Relaxed structures: Fm-3m Cu(111) on P63/mmc BaAgSb(0001)

8 cells of Cu(111) on 2 of BaAgSb(0001), with [10-1] along [2-1-10]; the film is strained by −4.0% and −4.0% in the plane and +2.5% along its normal. The learned potential PET-MAD placed the film on the substrate, for up to three pairs of terminations. DFT then relaxed up to 6 Å on each side of the interface, with the rest of the substrate held and the rest of the film rigid, and the same atoms of each slab alone.

The interface (Ag10Ba10Cu48Sb10), relaxed in r2SCAN+rVV10:
78
Lattice="-2.422 4.1951 0 -7.2661 -4.1951 0 0 0 50.4" pbc="T T F"
Ba -0.118 -0.065 7.318
Ag -4.78 -2.76 9.145
Sb -7.265 -1.396 9.104
Sb -2.412 -1.391 9.344
Ag -2.467 1.372 9.385
Ba -4.873 -0.014 11.511
Ba -7.244 -4.181 11.565
Sb -4.844 -2.797 13.851
Ag -7.266 -1.398 13.851
Ag -2.422 -1.398 13.851
Sb -2.422 1.398 13.851
Ba -4.844 0 16.153
Ba 0 0 16.153
Ag -4.844 -2.797 18.456
Sb -7.266 -1.398 18.456
Sb -2.422 -1.398 18.456
Ag -2.422 1.398 18.456
Ba -4.844 0 20.758
Ba 0 0 20.758
Sb -4.844 -2.797 23.06
Ag -7.266 -1.398 23.06
Ag -2.422 -1.398 23.06
Sb -2.422 1.398 23.06
Ba -4.831 0.011 25.346
Ba -0.024 -0.011 25.401
Ag -4.87 -2.805 27.595
Sb -7.282 -1.402 27.6
Sb -2.42 -1.391 27.679
Ag -2.387 1.424 27.792
Ba -4.921 -0.033 29.789
Cu -6.785 -3.263 32.619
Cu -7.994 -1.165 32.608
Cu -1.949 0.929 32.626
Cu -3.158 3.025 32.624
Cu -5.58 -1.175 32.732
Cu -3.159 -1.173 32.655
Cu -6.788 0.932 32.664
Cu -4.364 0.935 32.751
Cu -7.977 -2.55 34.731
Cu -9.19 -0.455 34.73
Cu -1.923 -0.454 34.749
Cu -5.563 -2.56 34.79
Cu -6.775 -0.454 34.781
Cu -4.345 -0.458 34.81
Cu -5.564 1.645 34.8
Cu -3.127 1.648 34.776
Cu -6.732 -1.83 36.881
Cu -4.308 -1.83 36.897
Cu -7.943 0.266 36.882
Cu -5.519 0.269 36.896
Cu -3.09 0.271 36.883
Cu -0.671 0.271 36.86
Cu -4.303 2.37 36.879
Cu -1.88 2.369 36.866
Cu -6.722 -3.223 39
Cu -7.933 -1.125 39
Cu -5.511 -1.125 39
Cu -3.089 -1.125 39
Cu -6.722 0.972 39
Cu -4.3 0.972 39
Cu -1.877 0.972 39
Cu -3.089 3.07 39
Cu -7.936 -2.529 41.083
Cu -5.515 -2.529 41.083
Cu -9.148 -0.432 41.083
Cu -6.726 -0.432 41.083
Cu -4.303 -0.432 41.083
Cu -1.881 -0.432 41.083
Cu -5.515 1.666 41.083
Cu -3.092 1.666 41.083
Cu -6.724 -1.829 43.172
Cu -4.302 -1.829 43.172
Cu -7.935 0.268 43.172
Cu -5.513 0.269 43.172
Cu -3.091 0.269 43.172
Cu -0.669 0.269 43.172
Cu -4.302 2.366 43.172
Cu -1.88 2.366 43.172

The strained slab of Fm-3m Cu(111) alone (Cu48), relaxed in r2SCAN+rVV10:
48
Lattice="-2.422 4.1951 0 -7.2661 -4.1951 0 0 0 24" pbc="T T F"
Cu -6.822 -3.277 6.708
Cu -8.033 -1.179 6.708
Cu -5.61 -1.18 6.708
Cu -3.188 -1.179 6.708
Cu -6.821 0.918 6.708
Cu -4.399 0.918 6.708
Cu -1.977 0.918 6.708
Cu -3.188 3.015 6.708
Cu -8.015 -2.567 8.812
Cu -5.593 -2.567 8.812
Cu -9.226 -0.47 8.812
Cu -6.804 -0.47 8.812
Cu -4.382 -0.47 8.812
Cu -1.96 -0.47 8.812
Cu -5.593 1.628 8.812
Cu -3.171 1.628 8.812
Cu -6.762 -1.843 10.92
Cu -4.34 -1.843 10.92
Cu -7.973 0.254 10.92
Cu -5.551 0.254 10.92
Cu -3.129 0.254 10.92
Cu -0.707 0.254 10.92
Cu -4.34 2.352 10.92
Cu -1.918 2.352 10.92
Cu -6.76 -3.24 13.039
Cu -7.971 -1.142 13.039
Cu -5.549 -1.142 13.039
Cu -3.127 -1.142 13.039
Cu -6.76 0.956 13.039
Cu -4.338 0.956 13.039
Cu -1.915 0.956 13.039
Cu -3.127 3.053 13.039
Cu -7.974 -2.546 15.122
Cu -5.553 -2.546 15.122
Cu -9.185 -0.449 15.122
Cu -6.764 -0.449 15.122
Cu -4.341 -0.449 15.122
Cu -1.919 -0.449 15.122
Cu -5.553 1.649 15.122
Cu -3.13 1.649 15.122
Cu -6.762 -1.846 17.211
Cu -4.34 -1.846 17.211
Cu -7.973 0.252 17.211
Cu -5.551 0.252 17.211
Cu -3.129 0.252 17.211
Cu -0.707 0.252 17.211
Cu -4.34 2.349 17.211
Cu -1.918 2.349 17.211
